Relaxed crystal structures

CaMgAu5 (I-4m2), relaxed in r2SCAN:
{"group": "I-4m2", "cell": {"a": 7.116, "c": 5.366}, "sites": [["Ca", "2a", 0, 0, 0], ["Mg", "2c", 0, 0.5, 0.25], ["Au", "2d", 0, 0.5, 0.75], ["Au", "8g", 0.3021, 0.3021, 0]]}

CaAuAl3 (I4mm), relaxed in r2SCAN:
{"group": "I4mm", "cell": {"a": 4.202, "c": 11.425}, "sites": [["Ca", "2a", 0, 0, 0], ["Au", "2a", 0, 0, 0.6109], ["Al", "2a", 0, 0, 0.3907], ["Al", "4b", 0, 0.5, 0.2449]]}

Ca2Mg17 (R-3m), relaxed in r2SCAN:
{"group": "R-3m", "cell": {"a": 10.372, "c": 15.271}, "sites": [["Ca", "6c", 0, 0, 0.3356], ["Mg", "6c", 0, 0, 0.0995], ["Mg", "9d", 0.5, 0, 0.5], ["Mg", "18f", 0.3007, 0, 0], ["Mg", "18h", 0.4978, 0.5022, 0.1528]]}

Ca2Au3Zn14 (R-3m), relaxed in r2SCAN:
{"group": "R-3m", "cell": {"a": 9.093, "c": 13.203}, "sites": [["Ca", "6c", 0, 0, 0.3379], ["Zn", "6c", 0, 0, 0.0975], ["Au", "9d", 0.5, 0, 0.5], ["Zn", "18f", 0.2995, 0, 0], ["Zn", "18h", 0.4939, 0.5061, 0.1532]]}

Ca2Au6Zn11 (R-3m), relaxed in r2SCAN:
{"group": "R-3m", "cell": {"a": 9.277, "c": 12.942}, "sites": [["Ca", "6c", 0, 0, 0.3516], ["Zn", "6c", 0, 0, 0.0993], ["Zn", "9d", 0.5, 0, 0.5], ["Zn", "18f", 0.2866, 0, 0], ["Au", "18h", 0.5062, 0.4938, 0.14]]}

CaAu3Al2 (P6/mmm), relaxed in r2SCAN:
{"group": "P6/mmm", "cell": {"a": 5.752, "c": 4.075}, "sites": [["Ca", "1a", 0, 0, 0], ["Al", "2c", "1/3", "2/3", 0], ["Au", "3g", 0.5, 0, 0.5]]}

Ca2Au9Zn8 (R-3m), relaxed in r2SCAN:
{"group": "R-3m", "cell": {"a": 9.507, "c": 12.972}, "sites": [["Ca", "6c", 0, 0, 0.3452], ["Zn", "6c", 0, 0, 0.0978], ["Au", "9d", 0.5, 0, 0.5], ["Zn", "18f", 0.2865, 0, 0], ["Au", "18h", 0.4948, 0.5052, 0.1322]]}

Li2Ca2Mg15 (R-3m), relaxed in r2SCAN:
{"group": "R-3m", "cell": {"a": 10.404, "c": 15.172}, "sites": [["Ca", "6c", 0, 0, 0.3368], ["Li", "6c", 0, 0, 0.0966], ["Mg", "9d", 0.5, 0, 0.5], ["Mg", "18f", 0.305, 0, 0], ["Mg", "18h", 0.4984, 0.5016, 0.1549]]}

Ca2Mg15Al2 (R-3m), relaxed in r2SCAN:
{"group": "R-3m", "cell": {"a": 10.217, "c": 15.153}, "sites": [["Ca", "6c", 0, 0, 0.3252], ["Al", "6c", 0, 0, 0.0914], ["Mg", "9d", 0.5, 0, 0.5], ["Mg", "18f", 0.299, 0, 0], ["Mg", "18h", 0.4996, 0.5004, 0.1544]]}

Ca2Mg2Cu15 (R-3m), relaxed in r2SCAN:
{"group": "R-3m", "cell": {"a": 8.602, "c": 12.608}, "sites": [["Ca", "6c", 0, 0, 0.3519], ["Mg", "6c", 0, 0, 0.1045], ["Cu", "9d", 0.5, 0, 0.5], ["Cu", "18f", 0.2987, 0, 0], ["Cu", "18h", 0.4997, 0.5003, 0.1557]]}

Ca2Au3Zn14 (R3m), relaxed in r2SCAN:
{"group": "R3m", "cell": {"a": 9.083, "c": 13.025}, "sites": [["Ca", "3a", 0, 0, 0.344], ["Ca", "3a", 0, 0, 0.6575], ["Zn", "3a", 0, 0, 0.1021], ["Zn", "3a", 0, 0, 0.9019], ["Zn", "9b", 0.5036, 0.4964, 0.4989], ["Zn", "18c", 0.292, -0.0002, -0.0029], ["Au", "9b", 0.497, 0.503, 0.1464], ["Zn", "9b", 0.4992, 0.5008, 0.846]]}

CaAu3Si2 (P6/mmm), relaxed in r2SCAN:
{"group": "P6/mmm", "cell": {"a": 5.849, "c": 3.88}, "sites": [["Ca", "1a", 0, 0, 0], ["Si", "2c", "1/3", "2/3", 0], ["Au", "3g", 0.5, 0, 0.5]]}
